Relaxed crystal structures

Cu2MgSiTe3S (Cm), relaxed in r2SCAN+rVV10:
{"group": "Cm", "cell": {"a": 8.385, "b": 8.396, "c": 6.966, "beta": 125.84}, "sites": [["Cu", "4b", 0, 0.2246, 0], ["Mg", "2a", 0.4554, 0, 0.4455], ["Si", "2a", 0.0055, 0, 0.4662], ["Te", "2a", 0.6319, 0, 0.2035], ["Te", "4b", 0.1253, 0.2365, 0.7412], ["S", "2a", 0.0928, 0, 0.2262]]}

LaCuTeSe (P3m1), relaxed in r2SCAN+rVV10:
{"group": "P3m1", "cell": {"a": 4.418, "c": 6.607}, "sites": [["La", "1a", 0, 0, 0], ["Te", "1b", "1/3", "2/3", 0.3104], ["Se", "1c", "2/3", "1/3", 0.7761], ["Cu", "1c", "2/3", "1/3", 0.4057]]}

LaCuTe2 (P3m1), relaxed in r2SCAN+rVV10:
{"group": "P3m1", "cell": {"a": 4.465, "c": 7.026}, "sites": [["La", "1a", 0, 0, 0], ["Te", "1b", "1/3", "2/3", 0.2855], ["Te", "1c", "2/3", "1/3", 0.7412], ["Cu", "1c", "2/3", "1/3", 0.3695]]}

SrLa2Cu2ZnTe3Se3 (Cm), relaxed in r2SCAN+rVV10:
{"group": "Cm", "cell": {"a": 7.656, "b": 13.273, "c": 6.784, "beta": 90.23}, "sites": [["Sr", "2a", 0, 0, 0], ["La", "4b", 0.0113, 0.3292, 0.0348], ["Zn", "2a", 0.3504, 0, 0.4663], ["Cu", "4b", 0.3354, 0.3278, 0.4451], ["Te", "2a", 0.6811, 0, 0.3413], ["Te", "4b", 0.6709, 0.3368, 0.3418], ["Se", "2a", 0.3577, 0, 0.8199], ["Se", "4b", 0.3294, 0.3225, 0.8045]]}

CuHgZnScTe4 (I-4), relaxed in r2SCAN:
{"group": "I-4", "cell": {"a": 6.294, "c": 12.565}, "sites": [["Cu", "2a", 0, 0, 0], ["Sc", "2b", 0, 0, 0.5], ["Zn", "2c", 0, 0.5, 0.25], ["Hg", "2d", 0, 0.5, 0.75], ["Te", "8g", 0.2222, 0.2493, 0.1213]]}

Cu2HgZn5Al2Te10 (C2), relaxed in r2SCAN+rVV10:
{"group": "C2", "cell": {"a": 6.101, "b": 30.479, "c": 6.104, "beta": 90}, "sites": [["Hg", "2a", 0, 0.0001, 0], ["Zn", "2b", 0, 0.4999, 0.5], ["Cu", "2a", 0, 0.602, 0], ["Al", "2b", 0, 0.1018, 0.5], ["Cu", "2b", 0, 0.8979, 0.5], ["Al", "2a", 0, 0.3983, 0], ["Zn", "2a", 0, 0.2014, 0], ["Zn", "2b", 0, 0.6989, 0.5], ["Zn", "2a", 0, 0.7995, 0], ["Zn", "2b", 0, 0.3001, 0.5], ["Te", "4c", 0.2664, 0.0542, 0.2576], ["Te", "4c", 0.2514, 0.15, 0.7579], ["Te", "4c", 0.2531, 0.25, 0.2524], ["Te", "4c", 0.257, 0.9458, 0.7341], ["Te", "4c", 0.2441, 0.85, 0.2526]]}

CuHgBeAlTe4 (I-4), relaxed in r2SCAN+rVV10:
{"group": "I-4", "cell": {"a": 6.078, "c": 11.878}, "sites": [["Cu", "2a", 0, 0, 0], ["Al", "2b", 0, 0, 0.5], ["Be", "2c", 0, 0.5, 0.25], ["Hg", "2d", 0, 0.5, 0.75], ["Te", "8g", 0.2199, 0.2715, 0.1225]]}

CuCdBeGaTe4 (I-4), relaxed in r2SCAN:
{"group": "I-4", "cell": {"a": 6.107, "c": 11.905}, "sites": [["Cu", "2a", 0, 0, 0], ["Ga", "2b", 0, 0, 0.5], ["Be", "2c", 0, 0.5, 0.25], ["Cd", "2d", 0, 0.5, 0.75], ["Te", "8g", 0.221, 0.2703, 0.1234]]}

CuHgZnBeAlTe5 (C2), relaxed in r2SCAN+rVV10:
{"group": "C2", "cell": {"a": 6.08, "b": 29.895, "c": 6.062, "beta": 90}, "sites": [["Hg", "2a", 0, 0, 0], ["Be", "2b", 0, 0.4965, 0.5], ["Cu", "2a", 0, 0.5967, 0], ["Al", "2b", 0, 0.0977, 0.5], ["Cu", "2b", 0, 0.8997, 0.5], ["Al", "2a", 0, 0.3973, 0], ["Be", "2a", 0, 0.1982, 0], ["Hg", "2b", 0, 0.6942, 0.5], ["Zn", "2a", 0, 0.7967, 0], ["Zn", "2b", 0, 0.2989, 0.5], ["Te", "4c", 0.2819, 0.0486, 0.2754], ["Te", "4c", 0.2271, 0.1458, 0.785], ["Te", "4c", 0.2289, 0.247, 0.2309], ["Te", "4c", 0.2686, 0.9473, 0.7266], ["Te", "4c", 0.2374, 0.8492, 0.2547]]}

CuMgHgAlTe4 (I-4), relaxed in r2SCAN:
{"group": "I-4", "cell": {"a": 6.229, "c": 12.687}, "sites": [["Cu", "2a", 0, 0, 0], ["Al", "2b", 0, 0, 0.5], ["Mg", "2c", 0, 0.5, 0.25], ["Hg", "2d", 0, 0.5, 0.75], ["Te", "8g", 0.2433, 0.2513, 0.1129]]}

Cu2Hg2CdBe3Al2Te10 (C2), relaxed in r2SCAN+rVV10:
{"group": "C2", "cell": {"a": 6.064, "b": 29.713, "c": 6.114, "beta": 90}, "sites": [["Hg", "2a", 0, 0, 0], ["Be", "2b", 0, 0.4997, 0.5], ["Cu", "2a", 0, 0.6001, 0], ["Al", "2b", 0, 0.0992, 0.5], ["Cu", "2b", 0, 0.9012, 0.5], ["Al", "2a", 0, 0.3991, 0], ["Be", "2a", 0, 0.2009, 0], ["Hg", "2b", 0, 0.6974, 0.5], ["Be", "2a", 0, 0.7994, 0], ["Cd", "2b", 0, 0.3011, 0.5], ["Te", "4c", 0.2813, 0.0507, 0.2717], ["Te", "4c", 0.224, 0.1485, 0.7804], ["Te", "4c", 0.2516, 0.25, 0.2073], ["Te", "4c", 0.273, 0.9489, 0.7219], ["Te", "4c", 0.2157, 0.8511, 0.2321]]}
